Relaxed structures from a DFT study of the Σ5 (740)/(810)[001] asymmetric tilt grain boundary in fcc Rh

They can include metastable forms and reference structures, such as a clean host or a free molecule. Learned potentials proposed many of the starting structures, and made any amorphous part.

One form of the boundary (Rh212), relaxed in r2SCAN:
212
Lattice="7.6012 0 -0.0002 -1.9003 15.3208 0 -0.001 -7.5634 25.6536" pbc="T T T"
Rh 3.8 15.318 0.003
Rh 1.901 11.079 0.26
Rh 5.701 11.079 0.261
Rh 0 6.838 0.452
Rh 3.801 6.838 0.456
Rh 1.9 2.59 0.669
Rh 5.701 2.594 0.678
Rh 1.897 13.674 0.972
Rh 5.704 13.674 0.972
Rh -0.001 9.425 1.195
Rh 3.801 9.424 1.212
Rh 1.9 5.202 1.356
Rh 5.701 5.2 1.381
Rh -0.001 0.946 1.635
Rh 3.801 0.947 1.635
Rh 0.001 12.02 1.907
Rh 3.8 12.022 1.911
Rh 1.9 7.791 2.137
Rh 5.701 7.79 2.151
Rh -0.009 3.543 2.303
Rh 3.809 3.543 2.303
Rh 1.901 -0.7 2.607
Rh 5.701 -0.692 2.614
Rh 1.9 10.376 2.842
Rh 5.701 10.38 2.841
Rh -0.002 6.137 3.028
Rh 3.803 6.136 3.027
Rh 1.901 1.884 3.273
Rh 5.701 1.902 3.302
Rh 1.899 12.969 3.564
Rh 5.703 12.965 3.567
Rh -0.001 8.719 3.801
Rh 3.802 8.722 3.807
Rh 1.9 4.496 3.882
Rh 5.701 4.479 3.969
Rh -0.003 0.248 4.245
Rh 3.803 0.248 4.246
Rh 0.005 11.297 4.524
Rh 3.796 11.308 4.527
Rh 5.701 7.036 4.749
Rh 1.901 7.084 4.736
Rh 0.028 2.826 4.828
Rh 3.773 2.827 4.828
Rh 1.9 -1.446 5.235
Rh 5.701 -1.424 5.222
Rh 1.9 9.633 5.41
Rh 5.701 9.63 5.395
Rh 0.038 5.463 5.566
Rh 3.762 5.463 5.567
Rh 1.9 1.188 5.998
Rh 5.703 1.374 6.063
Rh 5.7 12.144 6.084
Rh 1.901 12.154 6.087
Rh 1.901 3.764 6.436
Rh -0.039 7.981 6.474
Rh 3.839 7.98 6.476
Rh -0.024 -0.342 6.717
Rh 3.824 -0.34 6.718
Rh -0.564 3.54 7.148
Rh 4.367 3.54 7.148
Rh 5.701 5.968 7.231
Rh 1.9 6.251 7.254
Rh 3.794 11.177 7.846
Rh 1.899 9.22 7.858
Rh 5.701 9.256 7.854
Rh 0.006 11.181 7.852
Rh -0.008 -2.281 8.359
Rh 3.806 -2.275 8.366
Rh 1.901 -0.378 8.457
Rh 5.699 -0.367 8.476
Rh 0.005 1.503 8.637
Rh 3.794 1.509 8.638
Rh 1.898 3.414 8.94
Rh 0.006 5.356 9.052
Rh 3.792 5.357 9.054
Rh 5.702 3.389 9.198
Rh 5.703 7.205 9.438
Rh 1.896 7.209 9.521
Rh -0.003 9.062 9.624
Rh 3.803 9.056 9.624
Rh 1.902 10.907 9.843
Rh 5.698 10.915 9.852
Rh 1.901 -2.493 10.124
Rh 5.699 -2.496 10.131
Rh 0.005 -0.6 10.364
Rh 3.794 -0.591 10.373
Rh 1.899 1.286 10.539
Rh 5.7 1.251 10.602
Rh 0.054 3.189 10.82
Rh 3.745 3.189 10.819
Rh 1.897 5.065 11.027
Rh 5.702 5.09 11.075
Rh -0.007 6.962 11.299
Rh 3.807 6.963 11.297
Rh 1.9 8.843 11.569
Rh 5.7 8.831 11.552
Rh -0.002 10.724 11.756
Rh 3.801 10.717 11.761
Rh 0 -2.736 11.988
Rh 3.799 -2.738 11.985
Rh 1.897 -0.839 12.23
Rh 5.702 -0.85 12.232
Rh 0.001 1.057 12.472
Rh 3.798 1.068 12.485
Rh 1.9 2.921 12.72
Rh 5.701 2.929 12.692
Rh 3.8 4.836 12.933
Rh -0.002 4.828 12.961
Rh 1.901 6.689 13.169
Rh 5.698 6.7 13.181
Rh -0.003 8.607 13.421
Rh 3.802 8.596 13.424
Rh 1.9 10.495 13.669
Rh 5.699 10.493 13.665
Rh 1.898 -2.96 13.893
Rh 5.701 -2.967 13.897
Rh 0 -1.074 14.101
Rh 3.8 -1.086 14.085
Rh 1.892 0.794 14.357
Rh 5.706 0.795 14.355
Rh -0.003 2.667 14.579
Rh 3.802 2.693 14.627
Rh 1.954 4.568 14.834
Rh 5.645 4.568 14.834
Rh -0.001 6.507 15.052
Rh 3.8 6.471 15.114
Rh 1.905 8.348 15.281
Rh 5.694 8.357 15.29
Rh 3.799 10.25 15.529
Rh 0 10.253 15.523
Rh 0.001 -3.158 15.802
Rh 3.797 -3.15 15.81
Rh 1.897 -1.298 16.03
Rh 5.703 -1.305 16.03
Rh 3.803 0.548 16.133
Rh -0.004 0.552 16.216
Rh -0.002 4.368 16.455
Rh 1.907 2.4 16.599
Rh 5.693 2.401 16.602
Rh 3.801 4.343 16.713
Rh 1.905 6.248 17.016
Rh 5.694 6.254 17.017
Rh 0 8.125 17.178
Rh 3.798 8.135 17.197
Rh 1.894 10.033 17.288
Rh 5.707 10.038 17.294
Rh 1.906 -3.42 17.808
Rh 5.693 -3.423 17.802
Rh -0.002 -1.498 17.8
Rh 3.8 -1.462 17.795
Rh 3.799 1.506 18.4
Rh -0.002 1.789 18.423
Rh 1.332 4.217 18.506
Rh 6.264 4.217 18.505
Rh 1.875 8.097 18.936
Rh 5.723 8.099 18.936
Rh 1.86 -0.223 19.178
Rh 5.738 -0.224 19.179
Rh 3.798 3.993 19.218
Rh -0.001 -4.387 19.569
Rh 3.798 -4.397 19.566
Rh -0.003 6.383 19.591
Rh 3.799 6.569 19.656
Rh 1.937 2.295 20.087
Rh 5.661 2.294 20.088
Rh 3.799 -1.876 20.244
Rh -0.002 -1.873 20.259
Rh -0.002 9.181 20.431
Rh 3.799 9.203 20.419
Rh 1.926 4.93 20.826
Rh 5.671 4.931 20.826
Rh -0.001 0.721 20.904
Rh 3.799 0.673 20.917
Rh 1.903 -3.551 21.126
Rh 5.694 -3.54 21.13
Rh 1.896 7.509 21.408
Rh 5.702 7.509 21.408
Rh -0.001 3.279 21.685
Rh 1.897 -0.965 21.847
Rh 3.799 3.262 21.772
Rh 5.7 -0.962 21.853
Rh -0.003 -5.208 22.087
Rh 3.8 -5.212 22.09
Rh -0.002 5.855 22.352
Rh 3.799 5.873 22.381
Rh 1.896 1.621 22.627
Rh 5.701 1.621 22.626
Rh -0.002 -2.623 22.813
Rh 3.799 -2.619 22.811
Rh -0.001 8.449 23.04
Rh 3.799 8.458 23.046
Rh 1.89 4.214 23.35
Rh 5.708 4.214 23.35
Rh -0.002 -0.032 23.502
Rh 3.8 -0.034 23.516
Rh 1.9 -4.265 23.743
Rh 5.698 -4.263 23.747
Rh 1.898 6.811 24.018
Rh 5.7 6.811 24.018
Rh -0.002 2.557 24.272
Rh 3.799 2.555 24.297
Rh 1.898 -1.667 24.442
Rh 5.7 -1.668 24.459
Rh -0.004 -5.916 24.682
Rh 3.802 -5.916 24.682
Rh -0.002 5.163 24.975
Rh 3.799 5.167 24.985
Rh 1.898 0.919 25.198
Rh 5.7 0.919 25.202
Rh -0.001 -3.322 25.393
Rh 3.798 -3.322 25.393
Rh 1.899 -7.561 25.651

One form of the boundary (Rh107), relaxed in r2SCAN:
107
Lattice="3.8006 0 0 1.9003 15.3208 0.0089 -1.9003 -6.6044 25.9111" pbc="T T T"
Rh 1.9 5.542 0.113
Rh 3.801 1.295 0.349
Rh 3.801 12.382 0.59
Rh 1.9 8.138 0.807
Rh 3.801 3.892 1.04
Rh 3.801 14.972 1.319
Rh 1.9 10.725 1.533
Rh 3.801 6.498 1.779
Rh 1.9 2.253 1.98
Rh 1.9 13.315 2.233
Rh 3.801 9.093 2.498
Rh 1.9 4.84 2.698
Rh 0 0.591 2.937
Rh 3.801 11.675 3.156
Rh 1.9 7.455 3.388
Rh 3.801 3.173 3.65
Rh 3.801 14.25 3.909
Rh 1.9 10.034 4.17
Rh 3.801 5.739 4.357
Rh 1.9 1.51 4.513
Rh 1.9 12.606 4.848
Rh 1.9 4.023 5.218
Rh 3.801 8.415 5.201
Rh 0 -0.082 5.594
Rh 3.801 10.955 5.706
Rh 1.9 6.832 5.828
Rh 3.801 13.482 6.395
Rh 1.9 1.22 6.969
Rh 3.801 3.155 6.992
Rh 1.9 4.984 7.491
Rh 3.801 6.912 7.546
Rh 1.9 8.874 7.516
Rh 3.801 10.74 8.075
Rh 1.9 12.685 8.127
Rh 1.9 -0.788 8.609
Rh 0 1.047 8.737
Rh 1.9 2.886 8.98
Rh 3.801 4.801 9.236
Rh 1.9 6.756 9.412
Rh 3.801 8.623 9.573
Rh 1.9 10.514 9.821
Rh 3.801 12.382 10.103
Rh 0 -1.052 10.396
Rh 1.9 0.831 10.676
Rh 0 2.699 10.878
Rh 1.9 4.604 11.061
Rh 3.801 6.497 11.288
Rh 1.9 8.398 11.494
Rh 3.801 10.263 11.732
Rh 1.9 12.144 12.018
Rh 1.9 -1.305 12.263
Rh 0 0.578 12.539
Rh 1.9 2.483 12.756
Rh 3.801 4.366 12.957
Rh 1.9 6.249 13.159
Rh 3.801 8.153 13.376
Rh 1.9 10.037 13.652
Rh 1.9 -3.413 13.897
Rh 0 -1.532 14.183
Rh 1.9 0.333 14.421
Rh 0 2.234 14.627
Rh 1.9 4.127 14.854
Rh 3.801 6.032 15.037
Rh 1.9 7.9 15.239
Rh 3.801 9.784 15.519
Rh 0 -3.651 15.812
Rh 1.9 -1.783 16.094
Rh 0 0.108 16.342
Rh 1.9 1.976 16.503
Rh 0 3.93 16.679
Rh 1.9 5.845 16.935
Rh 3.801 7.684 17.178
Rh 1.9 9.519 17.306
Rh 1.9 -3.954 17.788
Rh 0 -2.009 17.84
Rh 1.9 -0.143 18.399
Rh 0 1.819 18.369
Rh 1.9 3.747 18.424
Rh 0 5.577 18.923
Rh 1.9 7.512 18.946
Rh 0 -4.751 19.52
Rh 1.9 1.9 20.087
Rh 0 -2.224 20.209
Rh 3.801 8.813 20.321
Rh 0 0.317 20.714
Rh 1.9 4.709 20.697
Rh 1.9 -3.874 21.067
Rh 1.9 7.221 21.402
Rh 0 2.992 21.558
Rh 1.9 -1.303 21.745
Rh 0 -5.519 22.006
Rh 0 5.558 22.265
Rh 1.9 1.277 22.527
Rh 0 -2.944 22.759
Rh 3.801 8.141 22.978
Rh 1.9 3.891 23.217
Rh 0 -0.361 23.417
Rh 1.9 -4.584 23.682
Rh 1.9 6.478 23.935
Rh 0 2.233 24.136
Rh 1.9 -1.994 24.382
Rh 0 -6.241 24.596
Rh 0 4.84 24.875
Rh 1.9 0.594 25.108
Rh 0 -3.65 25.325
Rh 0 7.436 25.566
Rh 1.9 3.189 25.802

One form of the boundary (Rh210), relaxed in r2SCAN:
210
Lattice="7.6012 0 0.0006 1.9003 15.3208 0.0001 1.9004 -3.3049 25.4175" pbc="T T T"
Rh 2.852 13.215 0.05
Rh 6.65 13.215 0.076
Rh 4.753 8.957 0.325
Rh 8.549 8.958 0.326
Rh 2.849 4.714 0.618
Rh 6.652 4.718 0.629
Rh 0.95 0.48 0.848
Rh 4.752 0.479 0.863
Rh 4.757 11.554 1.004
Rh 8.545 11.554 1.005
Rh 2.85 7.316 1.303
Rh 6.651 7.323 1.31
Rh 0.951 3.072 1.562
Rh 4.75 3.075 1.561
Rh 4.753 14.147 1.726
Rh 8.549 14.146 1.73
Rh 2.851 9.9 1.962
Rh 6.65 9.921 1.992
Rh 0.952 5.664 2.275
Rh 4.749 5.658 2.278
Rh 2.853 1.411 2.507
Rh 6.65 1.41 2.525
Rh 2.851 12.512 2.578
Rh 6.651 12.496 2.662
Rh 4.756 8.266 2.941
Rh 8.546 8.267 2.942
Rh 2.846 3.994 3.233
Rh 6.655 4.004 3.239
Rh 0.951 -0.225 3.446
Rh 4.75 -0.274 3.459
Rh 4.724 10.842 3.526
Rh 8.577 10.841 3.525
Rh 2.851 6.577 3.933
Rh 6.651 6.601 3.922
Rh 0.952 2.327 4.12
Rh 4.75 2.324 4.105
Rh 4.713 13.472 4.267
Rh 8.59 13.473 4.267
Rh 2.851 9.202 4.672
Rh 4.751 4.848 4.792
Rh 8.55 4.857 4.793
Rh 6.65 9.388 4.75
Rh 2.848 11.772 5.13
Rh 2.889 0.675 5.181
Rh 6.613 0.672 5.19
Rh 4.773 7.678 5.419
Rh 8.529 7.68 5.42
Rh 7.984 11.552 5.848
Rh 5.31 11.553 5.853
Rh 6.651 13.976 5.933
Rh 2.852 14.259 5.957
Rh 6.658 3.882 6.548
Rh 0.952 1.926 6.566
Rh 4.75 1.961 6.561
Rh 2.844 3.888 6.552
Rh 4.758 5.741 7.072
Rh 8.547 5.745 7.075
Rh 2.851 7.644 7.16
Rh 6.651 7.649 7.18
Rh 4.749 9.524 7.349
Rh 8.556 9.528 7.347
Rh 2.853 11.435 7.637
Rh 4.744 13.377 7.76
Rh 8.559 13.374 7.76
Rh 6.651 11.407 7.899
Rh 4.752 -0.096 8.135
Rh 0.951 -0.091 8.219
Rh 2.853 1.762 8.325
Rh 6.65 1.759 8.324
Rh 4.753 3.617 8.566
Rh 8.551 3.611 8.559
Rh 2.85 5.523 8.834
Rh 6.653 5.523 8.84
Rh 4.745 7.42 9.076
Rh 8.559 7.425 9.076
Rh 2.852 9.304 9.244
Rh 6.651 9.268 9.305
Rh 4.694 11.214 9.514
Rh 8.61 11.216 9.512
Rh 2.851 13.089 9.73
Rh 6.653 13.112 9.776
Rh 2.859 -0.338 9.996
Rh 6.644 -0.338 9.997
Rh 4.751 1.53 10.248
Rh 8.552 1.542 10.266
Rh 2.855 3.413 10.467
Rh 6.648 3.412 10.468
Rh 4.751 5.29 10.704
Rh 8.553 5.288 10.702
Rh 2.85 7.18 10.941
Rh 6.653 7.172 10.945
Rh 4.748 9.09 11.161
Rh 8.556 9.088 11.162
Rh 2.85 10.952 11.423
Rh 6.653 10.952 11.387
Rh 4.752 12.85 11.643
Rh 8.553 12.849 11.643
Rh 4.751 -0.588 11.884
Rh 8.552 -0.598 11.872
Rh 2.855 1.295 12.131
Rh 6.648 1.294 12.132
Rh 4.751 3.185 12.367
Rh 8.553 3.186 12.366
Rh 6.652 5.05 12.602
Rh 2.851 5.057 12.597
Rh 4.751 6.966 12.816
Rh 8.553 6.959 12.82
Rh 2.851 8.829 13.052
Rh 6.653 8.831 13.05
Rh 4.756 10.722 13.286
Rh 8.548 10.721 13.286
Rh 2.851 12.614 13.546
Rh 6.653 12.604 13.534
Rh 2.851 -0.834 13.774
Rh 6.652 -0.834 13.775
Rh 4.751 1.064 14.03
Rh 8.553 1.064 13.994
Rh 2.848 2.928 14.256
Rh 6.656 2.926 14.257
Rh 4.751 4.844 14.473
Rh 8.553 4.836 14.476
Rh 2.851 6.728 14.716
Rh 6.653 6.726 14.713
Rh 4.756 8.604 14.95
Rh 8.549 8.603 14.95
Rh 2.852 10.474 15.152
Rh 6.653 10.486 15.169
Rh 4.76 12.354 15.421
Rh 8.545 12.354 15.421
Rh 4.751 -1.096 15.641
Rh 8.552 -1.073 15.688
Rh 2.793 0.8 15.906
Rh 6.71 0.801 15.904
Rh 4.752 2.748 16.113
Rh 8.552 2.712 16.173
Rh 2.845 4.591 16.342
Rh 6.658 4.596 16.341
Rh 4.751 6.493 16.577
Rh 8.554 6.493 16.583
Rh 2.853 8.405 16.858
Rh 6.651 8.398 16.852
Rh 4.754 10.257 17.093
Rh 8.551 10.253 17.092
Rh 10.453 12.107 17.198
Rh 6.652 12.112 17.282
Rh 4.753 0.609 17.518
Rh 2.845 -1.358 17.657
Rh 6.66 -1.361 17.657
Rh 8.551 0.581 17.78
Rh 2.848 2.488 18.07
Rh 6.655 2.492 18.069
Rh 4.752 4.367 18.237
Rh 8.553 4.372 18.257
Rh 2.857 6.271 18.343
Rh 6.646 6.275 18.346
Rh 4.746 8.134 18.87
Rh 8.56 8.128 18.866
Rh 6.654 10.055 18.856
Rh 10.452 10.09 18.852
Rh 8.552 -2.243 19.46
Rh 4.753 -1.961 19.484
Rh 3.42 0.463 19.569
Rh 6.094 0.463 19.565
Rh 2.875 4.335 19.998
Rh 6.631 4.338 19.999
Rh 4.791 11.344 20.228
Rh 8.515 11.341 20.237
Rh 8.556 0.244 20.287
Rh 2.854 7.159 20.625
Rh 6.652 7.168 20.626
Rh 4.754 2.628 20.667
Rh 8.553 2.814 20.746
Rh 2.814 -1.457 21.15
Rh 6.691 -1.456 21.151
Rh 6.654 9.692 21.312
Rh 10.452 9.689 21.297
Rh 4.753 5.415 21.496
Rh 8.553 5.439 21.485
Rh 2.827 1.175 21.892
Rh 6.68 1.174 21.891
Rh 10.453 12.241 21.971
Rh 6.654 12.29 21.959
Rh 4.749 8.012 22.178
Rh 8.558 8.022 22.184
Rh 2.858 3.749 22.475
Rh 6.648 3.75 22.476
Rh 4.753 -0.48 22.755
Rh 8.553 -0.496 22.839
Rh 4.754 10.606 22.893
Rh 8.551 10.605 22.911
Rh 6.655 6.358 23.14
Rh 10.451 6.352 23.143
Rh 4.754 2.095 23.425
Rh 8.553 2.116 23.456
Rh 2.855 -2.13 23.687
Rh 6.651 -2.132 23.691
Rh 6.654 8.94 23.856
Rh 10.453 8.944 23.855
Rh 4.753 4.693 24.107
Rh 8.553 4.7 24.115
Rh 2.859 0.462 24.412
Rh 6.647 0.462 24.413
Rh 6.652 11.537 24.554
Rh 10.454 11.536 24.57
Rh 4.751 7.298 24.789
Rh 8.555 7.302 24.8
Rh 2.855 3.057 25.092
Rh 6.651 3.059 25.093
Rh 4.754 -1.199 25.341
Rh 8.552 -1.199 25.367

One form of the boundary (Rh208), relaxed in r2SCAN:
208
Lattice="7.6012 0 -0.0007 1.9003 15.3208 0.0016 1.9546 4.8928 25.1275" pbc="T T T"
Rh 1.893 0.001 0
Rh 5.706 0.002 -0.002
Rh 1.899 11.088 0.228
Rh 5.703 11.084 0.236
Rh 3.799 6.836 0.456
Rh 7.598 6.852 0.45
Rh 1.898 2.595 0.698
Rh 5.704 2.591 0.703
Rh 1.9 13.667 0.938
Rh 5.704 13.69 0.909
Rh 3.792 9.422 1.204
Rh 7.611 9.434 1.212
Rh 1.907 5.201 1.372
Rh 5.69 5.205 1.375
Rh 3.803 0.946 1.667
Rh 7.602 0.959 1.655
Rh 3.807 12.028 1.893
Rh 7.601 12.011 1.937
Rh 5.695 7.783 2.125
Rh 1.899 7.787 2.165
Rh 3.808 3.546 2.347
Rh 7.6 3.531 2.352
Rh 3.771 14.623 2.599
Rh 7.639 14.615 2.596
Rh 1.92 10.355 2.75
Rh 5.69 10.334 2.768
Rh 3.781 6.129 3.049
Rh 7.609 6.153 2.982
Rh 1.904 1.89 3.31
Rh 5.708 1.882 3.318
Rh 5.693 13.123 3.458
Rh 1.909 12.953 3.572
Rh 1.889 4.451 3.885
Rh 5.721 4.452 3.884
Rh 3.77 8.715 3.876
Rh 7.619 8.797 3.913
Rh 9.51 15.516 4.293
Rh 5.705 15.597 4.283
Rh 4.163 11.349 4.526
Rh 5.71 7.04 4.626
Rh 7.058 11.367 4.649
Rh 1.87 7.073 4.721
Rh 7.607 2.783 5.043
Rh 3.814 2.932 5.047
Rh 3.826 13.835 5.148
Rh 7.588 13.839 5.144
Rh 1.822 10.743 5.19
Rh 7.643 5.315 5.497
Rh 5.587 9.403 5.737
Rh 5.693 1.249 5.825
Rh 1.929 1.256 5.823
Rh 2.475 4.983 6.234
Rh 5.254 4.974 6.268
Rh 3.918 7.23 6.442
Rh 7.425 7.673 6.41
Rh 2.005 8.875 6.766
Rh 5.728 12.715 6.895
Rh 9.504 12.802 6.911
Rh 3.794 10.826 6.974
Rh 7.6 10.762 7.015
Rh 3.831 14.583 7.485
Rh 7.614 14.591 7.488
Rh 5.715 16.474 7.61
Rh 9.523 16.475 7.588
Rh 1.918 3.025 7.812
Rh 5.723 3.007 7.829
Rh 7.618 4.907 8.062
Rh 3.83 4.909 8.302
Rh 1.906 6.752 8.268
Rh 5.76 6.819 8.273
Rh 3.862 8.703 8.562
Rh 7.639 8.706 8.66
Rh 1.931 10.615 8.801
Rh 5.713 10.583 8.781
Rh 7.619 12.447 8.991
Rh 3.826 12.458 8.991
Rh 9.521 14.35 9.248
Rh 5.724 14.347 9.262
Rh 3.816 16.242 9.51
Rh 7.628 16.237 9.512
Rh 3.823 2.772 9.745
Rh 7.624 2.794 9.697
Rh 1.882 4.683 9.978
Rh 5.775 4.694 9.972
Rh 3.831 6.597 10.222
Rh 7.635 6.564 10.198
Rh 1.938 8.467 10.447
Rh 5.73 8.479 10.439
Rh 3.828 10.347 10.687
Rh 7.626 10.357 10.698
Rh 5.718 12.238 10.895
Rh 9.527 12.24 10.897
Rh 3.82 14.111 11.136
Rh 7.626 14.104 11.134
Rh 5.728 15.989 11.386
Rh 9.521 16.002 11.391
Rh 1.925 2.567 11.619
Rh 5.726 2.578 11.614
Rh 3.828 4.447 11.848
Rh 7.628 4.441 11.873
Rh 1.934 6.338 12.098
Rh 5.728 6.355 12.091
Rh 3.824 8.219 12.326
Rh 7.641 8.211 12.325
Rh 5.727 10.108 12.564
Rh 9.528 10.108 12.563
Rh 3.812 12.005 12.803
Rh 7.63 11.997 12.801
Rh 5.726 13.861 13.036
Rh 9.52 13.878 13.029
Rh 3.825 15.776 13.254
Rh 7.626 15.769 13.279
Rh 5.728 17.638 13.513
Rh 9.529 17.65 13.508
Rh 1.933 4.215 13.736
Rh 5.726 4.227 13.741
Rh 3.828 6.112 13.993
Rh 7.634 6.106 13.991
Rh 1.927 7.977 14.23
Rh 5.736 7.978 14.232
Rh 3.828 9.859 14.429
Rh 7.626 9.87 14.44
Rh 5.724 11.738 14.688
Rh 9.516 11.749 14.68
Rh 7.623 13.619 14.905
Rh 3.819 13.653 14.929
Rh 9.572 15.534 15.149
Rh 5.679 15.523 15.155
Rh 3.829 17.423 15.43
Rh 7.631 17.444 15.382
Rh 3.826 3.979 15.616
Rh 7.638 3.975 15.617
Rh 1.933 5.867 15.879
Rh 5.73 5.87 15.865
Rh 3.835 7.769 16.136
Rh 7.628 7.759 16.137
Rh 5.741 9.634 16.346
Rh 9.523 9.601 16.326
Rh 3.814 11.51 16.467
Rh 7.592 11.514 16.565
Rh 7.623 15.307 16.825
Rh 5.693 13.398 16.854
Rh 9.548 13.465 16.859
Rh 3.835 15.31 17.065
Rh 5.731 17.209 17.298
Rh 9.536 17.192 17.315
Rh 1.931 3.742 17.539
Rh 5.739 3.742 17.517
Rh 3.84 5.626 17.639
Rh 7.623 5.633 17.642
Rh 3.854 9.455 18.112
Rh 1.95 7.415 18.216
Rh 5.726 7.502 18.232
Rh 7.66 9.39 18.154
Rh 9.449 11.341 18.361
Rh 4.029 12.544 18.717
Rh 7.535 12.987 18.685
Rh 6.2 15.242 18.859
Rh 8.978 15.234 18.893
Rh 5.761 18.967 19.302
Rh 9.525 18.96 19.304
Rh 5.867 10.814 19.39
Rh 3.811 14.902 19.63
Rh 9.632 9.474 19.937
Rh 3.866 6.377 19.983
Rh 7.628 6.382 19.979
Rh 7.64 17.284 20.08
Rh 3.846 17.434 20.084
Rh 9.584 13.144 20.406
Rh 4.396 8.85 20.478
Rh 5.744 13.176 20.501
Rh 7.291 8.868 20.601
Rh 5.749 4.619 20.844
Rh 1.944 4.7 20.834
Rh 3.834 11.419 21.214
Rh 5.733 15.765 21.243
Rh 9.565 15.766 21.242
Rh 7.684 11.501 21.251
Rh 9.545 7.263 21.555
Rh 5.761 7.094 21.669
Rh 5.746 18.335 21.809
Rh 9.55 18.327 21.817
Rh 3.845 14.063 22.145
Rh 7.672 14.087 22.078
Rh 5.764 9.883 22.359
Rh 9.534 9.861 22.377
Rh 3.815 5.601 22.531
Rh 7.683 5.593 22.528
Rh 3.854 16.685 22.775
Rh 7.646 16.671 22.78
Rh 5.759 12.433 23.002
Rh 9.555 12.429 22.962
Rh 3.853 8.205 23.191
Rh 7.647 8.189 23.234
Rh 3.852 19.258 23.472
Rh 7.651 19.27 23.46
Rh 5.764 15.012 23.752
Rh 9.547 15.015 23.755
Rh 3.843 10.783 23.915
Rh 7.662 10.794 23.923
Rh 5.75 6.527 24.219
Rh 9.554 6.55 24.189
Rh 5.749 17.626 24.424
Rh 9.556 17.621 24.429
Rh 3.856 13.364 24.677
Rh 7.655 13.38 24.672
Rh 5.751 9.133 24.891
Rh 9.554 9.129 24.899
